Relaxed point defects in ScHf4N5 (R-3m)

Each is one defect in a periodic cell, named by the atoms that it adds and removes. Nearby atoms may have rearranged, and its site needn't be the most stable one. Unless it was free, the lattice is the bulk crystal's, which may come from another functional.

One N vacancy (Hf36N44Sc9), relaxed in r2SCAN:
89
Lattice="4.7945 8.3043 0 -9.589 0 0 0 -1.8454 13.0383" pbc="T T T"
Sc -7.987 2.768 0
Sc -4.794 2.768 0
Sc -1.602 2.768 0
Sc -3.195 5.537 0.002
Sc 3.195 5.537 0.002
Sc -4.794 8.301 0.011
N -7.999 0.929 1.324
N -4.794 0.923 1.319
N -1.59 0.929 1.324
N -6.39 3.691 1.324
N -3.199 3.691 1.324
N 0 3.681 1.327
N -4.794 6.455 1.33
N -1.599 6.457 1.326
N 1.599 6.457 1.326
Hf -6.397 1.837 2.605
Hf -3.192 1.837 2.605
Hf 0 1.844 2.629
Hf -4.794 4.611 2.592
Hf -1.59 4.611 2.602
Hf 1.59 4.611 2.602
Hf -3.191 7.39 2.602
Hf 0 7.383 2.572
Hf 3.191 7.39 2.602
N -6.388 -0.006 3.904
N -3.201 -0.006 3.904
N 0 -0.023 3.872
N -4.794 2.788 3.913
N -1.615 2.78 3.869
N 1.615 2.78 3.869
N -3.209 5.528 3.908
N 0 5.542 3.9
N 3.209 5.528 3.908
Hf -8.005 0.932 5.225
Hf -4.794 0.923 5.202
Hf -1.584 0.932 5.225
Hf -6.423 3.673 5.23
Hf -3.166 3.673 5.23
Hf 0 3.672 5.226
Hf -4.794 6.492 5.23
Hf -1.599 6.458 5.207
Hf 1.599 6.458 5.207
N -4.794 -0.921 6.535
N -6.35 1.845 6.519
N -3.239 1.845 6.519
N -4.794 4.612 6.503
N -1.617 4.647 6.519
N 1.617 4.647 6.519
N -3.178 7.348 6.519
N 3.178 7.348 6.519
Hf -6.423 0.018 7.808
Hf -3.166 0.018 7.808
Hf 0 0.019 7.812
Hf -4.794 2.768 7.836
Hf -1.584 2.759 7.814
Hf 1.584 2.759 7.814
Hf -3.196 5.537 7.831
Hf 0 5.503 7.808
Hf 3.196 5.537 7.831
N -4.794 0.903 9.126
N -6.388 3.697 9.134
N -3.201 3.697 9.134
N -4.794 6.453 9.138
N -1.586 6.467 9.13
N 1.586 6.467 9.13
N -7.974 0.911 9.169
N -1.615 0.911 9.169
N 0 3.713 9.166
Hf -7.999 -0.92 10.436
Hf -4.794 -0.92 10.446
Hf -1.59 -0.92 10.436
Hf 0 1.847 10.409
Hf -6.397 1.853 10.433
Hf -3.192 1.853 10.433
Hf -1.603 4.605 10.437
Hf 1.603 4.605 10.437
Hf -4.794 4.612 10.467
N -6.39 0 11.715
N -3.199 0 11.715
N 0 0.01 11.711
N -4.794 2.768 11.719
N -1.59 2.762 11.714
N 1.59 2.762 11.714
N -3.196 5.538 11.712
N 0 5.54 11.709
N 3.196 5.538 11.712
Sc 0 3.694 13.027
Sc -1.6 6.458 13.036
Sc 1.6 6.458 13.036
